Relaxed structures from a DFT study of interstitial H near the interface of amorphous HfO2 on amorphous InGaZn4O7

They can include metastable forms and reference structures, such as a clean host or a free molecule. Learned potentials proposed many of the starting structures, and made any amorphous part.

A periodic cell (Ga11HHf40In11O157Zn44, charge -1), relaxed in r2SCAN:
264
Lattice="11 0 0 0 11 0 0 0 26.5684" pbc="T T T"
O 4.357 8.64 0.164
O 10.95 7.141 0.551
O 2.937 6.506 0.654
In 1.464 2.525 0.843
O 6.763 8.982 0.912
O 9.705 9.514 0.875
Zn 0.158 10.791 1.048
Zn 7.334 7.119 1.107
O 6.164 5.563 1.334
Zn 5.912 1.792 1.401
O 1.296 4.492 1.468
Zn 2.83 8.379 1.46
O 5.143 10.986 1.546
O 1.821 9.959 1.6
In 7.983 10.518 1.598
O 10.859 1.586 2.029
Zn 4.411 6.046 1.957
Zn 3.307 0.064 2.178
Zn 10.165 7.947 2.169
O 7.801 1.435 2.367
O 2.624 1.875 2.474
Zn 5.524 9.149 2.5
O 5.426 3.22 2.594
O 8.904 4.131 2.678
Zn 6.927 4.374 2.696
Ga 9.303 2.366 2.786
O 8.427 7.265 2.779
O 4.229 7.814 2.888
Zn 1.476 5.182 3.214
O 3.458 5.426 3.608
O 7.038 9.95 3.582
Zn 0.991 1.849 3.717
In 3.746 3.222 3.729
O 0.121 6.517 3.651
O 10.254 9.183 3.912
O 3.992 10.6 4.03
In 9.051 5.72 4.116
Zn 5.797 0.254 4.372
O 1.727 3.536 4.441
Zn 8.21 8.693 4.447
O 9.974 1.889 4.525
O 7.099 4.889 4.626
Ga 3.628 7.052 4.607
O 2.195 8.359 4.591
Zn 10.146 10.949 4.725
Ga 0.405 7.968 4.763
O 5.031 2.071 5.039
O 1.272 0.303 5.097
Ga 2.743 10.038 5.179
Zn 6.375 3.367 5.468
O 8.282 7.206 5.668
O 5.058 7.384 5.719
Zn 1.056 4.703 5.914
O 10.056 4.971 5.857
Zn 9.572 3.08 6.11
Zn 6.538 6.148 6.101
O 8.905 10.402 6.111
O 2.39 6.103 6.267
O 6.02 10.852 6.378
Ga 1.189 1.362 6.643
O 0.096 7.948 6.571
O 7.779 2.429 6.734
Zn 4.686 1.305 6.771
Zn 5.375 8.992 6.75
Ga 7.697 0.509 6.943
O 0.475 3.011 6.924
O 5.359 4.507 6.873
O 3.312 9.497 6.891
In 9.473 6.59 7.324
O 2.861 1.134 7.394
Zn 10.216 9.581 7.377
Zn 3.725 5.313 7.473
Zn 2.005 7.682 7.546
O 0.091 0.331 7.709
O 7.634 5.542 7.964
In 6.596 3.661 8.412
O 6.356 8.353 8.351
O 5.245 2.021 8.505
Ga 2.684 10.473 8.472
Zn 0.668 3.894 8.717
O 10.692 5.565 8.712
O 9.411 8.402 8.749
O 7.705 0.278 8.755
O 3.507 6.917 8.84
O 1.454 9.119 8.817
O 2.63 4.153 8.871
Zn 3.337 2.367 9.214
Ga 0.254 0.945 9.45
Zn 4.654 8.367 9.477
Zn 5.762 0.559 9.65
In 6.752 6.472 9.612
O 4.213 10.263 9.597
O 2.06 0.797 9.828
O 10.701 2.62 9.822
In 7.717 9.352 9.81
O 5.367 4.896 10.009
In 10.96 8.966 10.32
Zn 8.297 1.357 10.436
O 7.393 3.124 10.392
In 3.311 5.518 10.436
Ga 10.305 5.924 10.449
O 10.11 10.905 10.39
O 8.454 6.125 10.866
O 6.079 8.008 10.871
O 4.102 2.095 11.044
O 0.577 7.118 11.012
O 6.934 10.994 11.113
Zn 5.604 3.359 11.355
O 8.964 8.876 11.496
In 3.342 10.994 11.542
Zn 8.44 4.271 11.632
O 10.439 4.569 11.716
Zn 10.786 2.645 11.787
O 1.6 9.806 11.896
O 2.306 4.598 12.049
O 3.753 6.905 12.061
Zn 2.105 7.97 12.109
O 9.102 1.616 12.301
Zn 9.427 10.64 12.268
Zn 2.753 2.675 12.389
Zn 8.34 7.389 12.543
Ga 5.186 7.965 12.621
O 4.752 9.766 12.57
O 1.029 1.833 12.98
Zn 6.424 10.771 12.976
O 5.166 4.025 13.137
Zn 0.536 5.491 13.08
O 6.599 7.039 13.42
O 3.691 0.93 13.479
O 8.195 4.097 13.546
Zn 3.51 5.136 13.57
O 1.42 7.149 13.691
Zn 1.039 10.89 13.726
O 6.546 1.623 13.769
Ga 8.28 2.268 13.88
Zn 6.503 5.091 13.949
O 9.594 6.653 13.854
O 10.231 9.96 13.865
O 7.21 9.615 14.349
O 2.984 3.226 14.368
Zn 10.782 8.123 14.358
O 10.928 4.266 14.63
Zn 4.084 10.248 14.611
Hf 4.82 2.222 14.677
O 4.561 8.217 14.666
O 2.15 9.737 14.901
Hf 1.186 2.744 14.995
O 9.243 1.417 15.19
Hf 9.288 5.276 15.355
O 3.141 5.765 15.381
Hf 2.559 7.707 15.386
Hf 8.817 10.25 15.457
O 1.002 0.928 15.634
O 7.261 5.86 15.603
Hf 6.535 7.821 15.559
O 4.866 0.658 15.989
O 5.086 3.762 16.006
O 0.671 7.562 16.108
O 8.246 3.722 16.187
O 8.494 8.269 16.166
O 10.459 9.774 16.492
O 1.851 3.382 16.825
O 7.764 0.261 16.874
Hf 1.413 10.373 16.944
O 5.329 6.541 16.987
O 5.887 9.054 17.049
Hf 3.407 4.699 17.096
O 2.939 8.777 17.103
Hf 8.838 2.074 17.238
O 9.786 5.94 17.172
Hf 6.594 4.639 17.335
Hf 10.253 7.937 17.511
Hf 5.865 -0.001 17.716
O 2.176 0.785 18.102
O 10.466 0.806 18.116
O 10.235 3.418 18.119
O 7.109 2.753 18.161
Hf 4.444 7.911 18.188
O 2.96 6.252 18.339
Hf 0.96 2.277 18.529
O 4.86 4.263 18.485
O 0.644 9.22 18.546
O 7.642 5.701 18.693
O 4.575 9.893 18.924
H 8.659 1.511 19.007
O 8.929 8.701 18.976
O 5.085 1.504 19.234
Hf 9.512 5.093 19.191
O 2.274 3.818 19.292
O 0.207 6.738 19.265
O 7.173 10.912 19.311
Hf 9.241 10.757 19.529
O 5.655 7.474 19.83
Hf 4.182 3.259 20.097
Hf 1.791 5.676 20.106
Hf 7.15 1.919 20.185
O 8.586 3.561 20.336
Hf 7.678 7.816 20.32
Hf 1.071 8.837 20.403
O 0.522 1.997 20.518
Hf 4.338 10.993 20.549
O 2.706 7.578 20.649
O 2.369 10.363 20.599
O 10.851 4.678 20.794
O 8.896 6.409 20.917
O 8.866 1.032 21.041
O 10.811 10.36 20.976
O 5.921 3.412 21.089
O 3.288 1.703 21.153
O 3.58 5.035 21.208
O 8.317 9.52 21.357
O 6.057 0.615 21.554
Hf 9.886 2.722 21.619
Hf 4.684 7.366 21.663
Hf 1.547 0.778 21.831
O 4.691 9.443 21.864
O 10.91 7.966 22.048
O 6.673 8 22.188
O 1.38 5.926 22.314
Hf 10.171 5.903 22.449
O 5.73 5.883 22.676
Hf 6.54 10.082 22.741
O 7.916 2.594 22.783
Hf 9.845 9.914 22.818
O 1.716 3.241 22.944
O 10.816 1.138 22.987
Hf 6.521 4.057 22.96
O 1.543 9.729 22.963
Hf 2.933 4.676 23.144
O 10.284 3.939 23.236
O 8.26 5.499 23.438
O 3.55 7.308 23.352
Hf 1.51 7.711 23.436
O 4.604 3.471 23.62
O 8.242 10.887 23.628
O 2.386 0.984 23.755
O 8.814 8.277 23.793
Hf 7.085 7.09 24.098
O 5.697 0.605 24.296
Hf 0.499 2.508 24.495
O 10.955 6.736 24.484
O 5.995 8.899 24.529
Hf 7.75 1.533 24.696
O 10.745 9.702 24.741
Hf 4.038 1.886 24.862
Zn 9.098 4.171 24.908
O 2.455 5.695 24.858
O 7.143 3.605 25.01
Hf 1.794 10.451 24.956
O 9.528 2.11 25.175
O 5.573 6.146 25.283
O 2.132 8.447 25.252
Hf 3.894 7.205 25.461
O 2.356 2.933 25.565
Hf 9.835 8.114 25.627
O 3.612 0.037 25.79
O 10.954 4.138 25.754
O 8.177 7.004 25.916
O 0.809 0.89 26.056
Hf 5.521 10.205 26.085
Zn 5.869 4.424 26.279
O 7.228 0.453 26.386
O 5.043 2.636 26.403
Hf 1.08 5.666 26.398

A periodic cell (Ga11HHf40In11O157Zn44, charge -1), relaxed in r2SCAN:
264
Lattice="11 0 0 0 11 0 0 0 26.5684" pbc="T T T"
O 4.365 8.633 0.172
O 10.946 7.127 0.557
O 2.939 6.492 0.679
In 1.447 2.518 0.84
O 6.763 8.963 0.918
O 9.707 9.503 0.864
Zn 0.151 10.787 1.043
Zn 7.337 7.104 1.105
O 6.169 5.548 1.331
Zn 5.911 1.783 1.411
O 1.279 4.482 1.474
Zn 2.836 8.369 1.475
O 1.834 9.962 1.54
O 5.152 10.976 1.545
In 7.977 10.504 1.591
O 10.845 1.574 2.026
Zn 4.418 6.021 1.974
Zn 3.311 0.061 2.165
Zn 10.155 7.931 2.176
O 7.793 1.428 2.337
O 2.609 1.863 2.473
Zn 5.525 9.132 2.499
O 5.388 3.222 2.573
O 8.885 4.115 2.685
Zn 6.906 4.353 2.705
Ga 9.29 2.352 2.79
O 8.418 7.251 2.782
O 4.229 7.797 2.896
Zn 1.463 5.167 3.223
O 3.447 5.41 3.615
O 7.033 9.944 3.585
Zn 0.978 1.831 3.718
In 3.729 3.205 3.738
O 0.104 6.498 3.655
O 10.246 9.167 3.91
O 3.97 10.587 4.024
In 9.03 5.706 4.122
Zn 5.775 0.227 4.382
O 1.709 3.519 4.446
O 9.953 1.868 4.526
Zn 8.198 8.688 4.466
O 7.076 4.87 4.631
Ga 3.612 7.034 4.616
O 2.18 8.344 4.58
Zn 10.135 10.929 4.736
Ga 0.391 7.948 4.767
O 5.02 2.054 5.038
O 1.252 0.288 5.095
Ga 2.724 10.023 5.178
Zn 6.364 3.348 5.487
O 8.26 7.188 5.671
O 5.04 7.366 5.729
Zn 1.032 4.681 5.924
O 10.032 4.95 5.861
Zn 9.55 3.058 6.117
Zn 6.516 6.128 6.113
O 8.884 10.368 6.111
O 2.371 6.084 6.262
O 5.995 10.834 6.387
Ga 1.166 1.343 6.649
O 0.077 7.926 6.572
O 7.758 2.402 6.737
Zn 4.661 1.297 6.774
Zn 5.352 8.971 6.767
Ga 7.679 0.483 6.941
O 0.449 2.991 6.93
O 5.332 4.48 6.882
O 3.285 9.474 6.889
In 9.45 6.568 7.328
O 2.837 1.109 7.391
Zn 10.197 9.552 7.393
Zn 3.693 5.285 7.481
Zn 1.987 7.658 7.546
O 0.07 0.302 7.706
O 7.606 5.519 7.971
In 6.55 3.643 8.437
O 6.338 8.336 8.365
O 5.206 1.996 8.522
Ga 2.654 10.449 8.473
Zn 0.63 3.866 8.738
O 10.68 5.559 8.714
O 7.692 0.248 8.752
O 3.487 6.897 8.835
O 9.397 8.364 8.761
O 1.433 9.086 8.821
O 2.595 4.136 8.873
Zn 3.298 2.351 9.241
Ga 0.22 0.906 9.454
Zn 4.631 8.345 9.488
Zn 5.742 0.505 9.614
In 6.727 6.446 9.624
O 4.181 10.238 9.598
O 2.03 0.768 9.825
O 10.66 2.577 9.82
In 7.712 9.316 9.832
O 5.331 4.877 10.025
In 10.959 8.92 10.341
Zn 8.236 1.336 10.424
O 7.339 3.108 10.406
In 3.281 5.513 10.44
Ga 10.265 5.912 10.446
O 10.094 10.838 10.381
O 8.421 6.114 10.885
O 6.052 7.976 10.878
O 4.023 2.101 11.084
O 0.549 7.076 11.075
O 6.884 10.948 11.095
Zn 5.548 3.339 11.392
O 8.942 8.823 11.524
In 3.325 10.986 11.548
Zn 8.41 4.255 11.634
O 10.405 4.538 11.673
Zn 10.735 2.617 11.799
O 1.576 9.796 11.905
O 2.289 4.595 12.042
O 3.708 6.903 12.066
O 9.04 1.559 12.25
Zn 2.084 7.977 12.192
Zn 9.422 10.601 12.26
Zn 2.648 2.649 12.439
Zn 8.332 7.341 12.611
Ga 5.166 7.921 12.612
O 4.708 9.714 12.574
O 0.946 1.827 13.024
Zn 0.607 5.452 12.99
Zn 6.362 10.748 12.96
O 5.152 4.013 13.184
O 6.545 6.983 13.446
O 3.676 0.882 13.499
O 8.188 4.049 13.544
Zn 3.472 5.073 13.606
O 6.46 1.592 13.741
Zn 1.029 10.87 13.714
Ga 8.202 2.213 13.825
O 1.398 7.125 13.768
O 10.22 9.886 13.86
Zn 6.524 5.036 14.034
O 9.514 6.596 13.985
O 7.196 9.539 14.277
O 2.911 3.199 14.37
Zn 10.732 8.042 14.387
O 0.005 4.349 14.495
Zn 4.048 10.227 14.607
Hf 4.739 2.249 14.681
O 4.528 8.214 14.737
O 2.146 9.652 14.876
O 9.271 1.373 15.05
Hf 1.039 2.721 15.14
Hf 9.365 5.118 15.434
O 3.156 5.766 15.4
Hf 2.551 7.697 15.432
Hf 8.788 10.254 15.366
O 1.048 0.799 15.549
Hf 6.557 7.826 15.531
O 7.341 5.886 15.649
O 4.778 0.711 16.046
O 5.179 3.799 16.026
O 8.086 3.653 16.13
O 0.629 7.721 16.217
O 8.495 8.29 16.174
O 7.582 0.437 16.536
O 10.328 9.905 16.575
O 10.652 2.979 16.754
O 2.142 3.279 16.806
Hf 1.343 10.313 16.901
O 5.371 6.562 16.986
O 5.913 9.107 17.003
Hf 8.842 2.023 17.133
Hf 3.504 4.721 17.109
O 2.89 8.817 17.198
Hf 6.646 4.764 17.345
O 9.761 5.839 17.325
Hf 5.883 0.091 17.643
Hf 10.152 7.96 17.56
O 1.969 0.764 18.077
Hf 4.485 7.965 18.16
O 10.194 1.056 18.326
O 3.034 6.302 18.328
Hf 0.928 2.391 18.368
O 7.766 3.281 18.54
O 4.974 4.271 18.492
O 0.297 9.508 18.672
O 7.517 6.015 18.811
O 8.741 8.764 18.91
O 4.75 9.931 18.932
O 7.557 0.499 18.98
H 10.22 3.345 19.133
O 5.159 1.563 19.182
O 2.294 3.896 19.214
O 0.433 7.08 19.332
Hf 9.146 4.964 19.407
Hf 9.396 10.673 19.582
O 5.58 7.525 19.844
Hf 4.171 3.276 20.069
Hf 1.83 5.761 20.076
Hf 7.617 7.777 20.256
Hf 1.074 8.821 20.385
Hf 4.384 0.007 20.528
O 0.804 2.011 20.455
Hf 7.229 2.041 20.452
O 2.427 10.36 20.528
O 10.893 4.844 20.731
O 2.752 7.62 20.694
O 9.072 1.288 20.836
O 8.496 3.812 20.934
O 8.949 6.49 20.905
O 5.857 3.485 21.096
O 10.877 10.391 21.084
O 3.41 1.695 21.207
O 3.578 5.06 21.178
O 8.343 9.602 21.294
O 6.196 0.49 21.385
Hf 10.256 2.812 21.468
Hf 4.67 7.425 21.686
Hf 1.642 0.738 21.824
O 4.687 9.496 21.909
O 10.939 8.015 22.076
O 6.704 8.031 22.161
O 1.402 5.967 22.335
Hf 10.194 5.934 22.468
O 5.723 5.927 22.671
O 7.501 2.322 22.757
Hf 9.852 9.86 22.843
Hf 6.563 10.07 22.753
O 10.89 1.263 22.88
O 1.765 3.302 22.94
Hf 6.587 4.096 22.95
O 1.671 9.744 22.996
Hf 2.993 4.733 23.131
O 10.324 3.959 23.186
O 8.274 5.506 23.424
O 3.56 7.299 23.389
Hf 1.534 7.737 23.459
O 4.646 3.521 23.649
O 8.275 10.856 23.631
O 2.369 1.024 23.788
O 8.841 8.242 23.767
Hf 7.086 7.088 24.089
O 5.688 0.542 24.247
Hf 0.549 2.504 24.462
O 10.967 6.729 24.494
O 6.021 8.873 24.53
Hf 7.72 1.526 24.67
O 10.782 9.679 24.719
Hf 4.062 1.914 24.842
Zn 9.16 4.152 24.897
O 2.477 5.676 24.884
O 9.542 2.098 25.045
O 7.23 3.639 24.988
Hf 1.841 10.452 24.994
O 5.591 6.138 25.285
O 2.139 8.433 25.291
Hf 3.903 7.181 25.49
O 2.404 2.918 25.597
Hf 9.848 8.103 25.638
O 10.985 4.113 25.745
O 3.64 0.054 25.794
O 8.184 7.014 25.908
O 0.802 0.889 26.045
Hf 5.529 10.191 26.077
Zn 5.923 4.419 26.259
O 7.235 0.409 26.356
O 5.153 2.604 26.352
Hf 1.092 5.657 26.405

A periodic cell (Ga11HHf40In11O157Zn44, charge -1), relaxed in r2SCAN:
264
Lattice="11 0 0 0 11 0 0 0 26.5684" pbc="T T T"
O 4.418 8.625 0.12
O 2.993 6.469 0.624
O 0.033 7.095 0.616
In 1.563 2.511 0.828
O 6.793 8.948 0.913
O 9.732 9.467 0.989
Zn 0.143 10.797 0.992
Zn 7.373 7.096 1.116
O 6.199 5.542 1.336
Zn 5.915 1.805 1.443
O 1.357 4.47 1.434
Zn 2.868 8.357 1.409
O 1.879 9.966 1.385
O 5.239 10.975 1.543
In 7.992 10.5 1.604
O 10.893 1.583 2.009
Zn 4.439 6.009 1.959
Zn 3.361 0.036 2.08
Zn 10.192 7.911 2.227
O 7.821 1.442 2.31
O 2.67 1.838 2.467
Zn 5.554 9.12 2.493
O 5.43 3.234 2.624
O 8.925 4.117 2.691
Zn 6.952 4.361 2.709
Ga 9.33 2.351 2.764
O 8.439 7.235 2.803
O 4.234 7.796 2.856
Zn 1.475 5.159 3.19
O 3.457 5.412 3.599
O 7.055 9.936 3.591
Zn 1.008 1.813 3.693
In 3.745 3.208 3.747
O 0.132 6.485 3.674
O 10.275 9.15 3.96
O 3.985 10.567 3.974
In 9.053 5.698 4.14
Zn 5.78 0.22 4.365
O 1.719 3.513 4.421
O 9.973 1.86 4.512
Zn 8.222 8.684 4.476
O 7.104 4.865 4.641
Ga 3.629 7.039 4.589
O 2.2 8.343 4.572
Zn 10.149 10.928 4.732
Ga 0.422 7.929 4.797
O 5.023 2.042 5.041
O 1.283 0.293 5.087
Ga 2.751 10.026 5.155
Zn 6.368 3.342 5.473
O 8.279 7.188 5.687
O 5.059 7.373 5.695
Zn 1.051 4.679 5.906
O 10.052 4.947 5.874
Zn 9.567 3.051 6.1
Zn 6.529 6.13 6.105
O 8.899 10.376 6.113
O 2.382 6.082 6.259
O 6.012 10.83 6.37
Ga 1.184 1.346 6.638
O 0.101 7.916 6.599
O 7.773 2.404 6.728
Zn 5.364 8.971 6.745
Zn 4.68 1.279 6.773
Ga 7.689 0.486 6.94
O 0.471 2.994 6.924
O 5.346 4.492 6.873
O 3.307 9.498 6.873
In 9.463 6.567 7.342
O 2.853 1.129 7.396
Zn 10.21 9.558 7.385
Zn 3.708 5.293 7.479
Zn 1.989 7.649 7.565
O 0.083 0.313 7.702
O 7.622 5.519 7.971
O 6.345 8.332 8.341
In 6.581 3.646 8.417
O 5.232 2.01 8.5
Ga 2.668 10.46 8.461
Zn 0.648 3.879 8.725
O 10.689 5.56 8.729
O 7.692 0.26 8.752
O 3.494 6.902 8.833
O 9.401 8.39 8.761
O 1.445 9.104 8.819
O 2.61 4.154 8.881
Zn 3.316 2.362 9.201
Ga 0.231 0.931 9.445
Zn 4.637 8.358 9.464
Zn 5.751 0.546 9.635
In 6.735 6.464 9.609
O 4.197 10.254 9.584
O 2.038 0.781 9.82
O 10.68 2.603 9.828
In 7.707 9.344 9.815
O 5.35 4.893 10.024
In 10.953 8.962 10.331
O 7.362 3.102 10.396
O 10.09 10.902 10.401
Zn 8.278 1.341 10.462
In 3.295 5.518 10.453
Ga 10.288 5.914 10.464
O 8.435 6.117 10.864
O 6.071 8.018 10.854
O 4.06 2.11 11.029
O 0.55 7.11 11.046
O 6.906 10.992 11.106
Zn 5.567 3.349 11.366
O 8.961 8.875 11.506
In 3.319 10.996 11.524
Zn 8.418 4.252 11.614
O 10.417 4.541 11.708
Zn 10.74 2.611 11.804
O 1.572 9.796 11.888
O 3.718 6.944 12.033
O 2.285 4.603 12.07
Zn 2.059 7.962 12.16
O 9.063 1.589 12.349
Zn 9.408 10.625 12.293
Zn 2.713 2.666 12.4
Zn 8.316 7.389 12.54
Ga 5.164 7.982 12.589
O 4.727 9.781 12.563
O 0.998 1.789 12.987
Zn 6.393 10.818 12.974
Zn 0.53 5.459 13.075
O 5.099 4.025 13.154
O 3.699 0.967 13.439
O 6.563 7.039 13.385
O 8.145 4.088 13.516
Zn 3.422 5.095 13.652
Zn 1.044 10.859 13.71
O 6.523 1.652 13.801
O 9.583 6.616 13.82
O 1.399 7.117 13.758
Zn 6.455 5.104 13.916
O 10.237 9.947 13.906
Ga 8.271 2.271 13.964
O 7.223 9.601 14.253
O 2.893 3.204 14.387
Zn 10.732 8.079 14.372
O 10.915 4.233 14.592
Zn 4.062 10.292 14.576
Hf 4.773 2.279 14.676
O 4.546 8.226 14.658
O 2.185 9.729 14.837
Hf 1.089 2.656 15.018
O 9.407 1.525 15.221
Hf 9.23 5.187 15.269
O 3.071 5.777 15.449
Hf 2.599 7.752 15.382
Hf 8.806 10.276 15.417
Hf 6.55 7.863 15.507
O 7.237 5.879 15.554
O 1.021 0.829 15.681
O 4.723 0.712 16.001
O 5.034 3.792 16.034
O 8.132 3.665 16.136
O 8.517 8.305 16.051
O 0.685 7.926 16.153
O 7.506 0.472 16.419
O 10.274 9.949 16.746
O 1.811 3.323 16.815
O 9.721 5.971 17.006
O 5.376 6.643 16.958
O 5.917 9.147 16.981
Hf 1.325 10.265 16.969
O 2.945 8.838 17.126
Hf 3.321 4.71 17.171
Hf 8.697 2.011 17.295
Hf 6.593 4.737 17.306
Hf 10.204 7.908 17.534
Hf 5.84 0.119 17.6
O 10.209 3.487 18.032
O 1.947 0.69 18.197
Hf 4.48 7.981 18.153
O 7.27 3.026 18.342
O 10.175 1.013 18.353
O 2.974 6.349 18.356
Hf 0.883 2.326 18.52
O 4.889 4.383 18.452
O 7.655 5.869 18.672
O 7.575 0.547 18.813
O 8.774 8.606 18.816
O 0.485 9.257 18.788
O 4.731 9.951 18.931
O 0.132 6.547 19.021
Hf 9.533 5.109 19.118
O 5.155 1.572 19.16
O 2.315 3.93 19.185
Hf 9.235 10.533 19.594
O 5.55 7.384 19.811
Hf 4.227 3.382 20.05
Hf 1.743 5.784 20.119
Hf 7.583 7.663 20.165
Hf 7.201 2.051 20.301
O 8.642 3.633 20.404
Hf 4.423 0.075 20.528
O 0.634 2.203 20.531
Hf 1.018 9.118 20.703
O 7.553 9.66 20.71
O 10.889 4.723 20.756
O 2.632 7.605 20.797
H 0.472 10.978 20.764
O 8.965 1.086 20.874
O 8.921 6.401 20.896
O 2.577 10.415 20.893
O 3.414 1.842 21.093
O 5.943 3.528 21.078
O 3.595 5.021 21.231
O 10.01 9.546 21.233
O 6.1 0.696 21.506
Hf 9.957 2.728 21.581
Hf 4.679 7.348 21.669
O 4.795 9.423 21.794
Hf 1.705 1.003 21.85
O 0.187 7.556 21.884
O 6.809 7.889 22.169
O 1.474 5.67 22.409
Hf 10.186 5.864 22.385
Hf 6.613 9.987 22.514
O 7.876 2.566 22.691
O 5.7 5.879 22.713
O 1.762 2.991 22.94
O 10.873 1.099 22.993
Hf 6.545 4.09 22.972
O 1.211 9.575 23.002
Hf 2.954 4.491 23.148
O 10.319 3.885 23.23
Hf 10.009 10.043 23.166
O 3.655 7.429 23.402
Hf 1.609 7.513 23.398
O 8.291 5.502 23.45
O 8.241 10.923 23.454
O 4.682 3.398 23.629
O 2.601 0.717 23.726
O 8.973 8.35 23.836
Hf 7.153 7.117 24.111
O 5.715 0.639 24.334
Hf 0.447 2.499 24.546
O 0.035 6.72 24.542
O 6.124 8.917 24.474
Hf 7.714 1.503 24.635
O 2.538 5.668 24.798
Hf 4.089 1.829 24.885
Zn 9.11 4.18 24.896
O 7.189 3.576 24.994
Hf 1.875 10.381 25.049
O 9.515 2.056 25.145
O 10.787 9.816 25.081
O 2.163 8.389 25.241
O 5.676 6.148 25.293
O 2.376 2.954 25.481
Hf 3.968 7.173 25.452
Hf 9.931 8.073 25.716
O 10.945 4.141 25.755
O 3.67 0.045 25.902
O 8.256 7.006 25.935
Hf 5.604 10.181 26.048
O 0.889 0.941 26.054
O 7.344 0.352 26.308
Zn 5.922 4.405 26.28
O 5.077 2.636 26.431
Hf 1.142 5.652 26.361
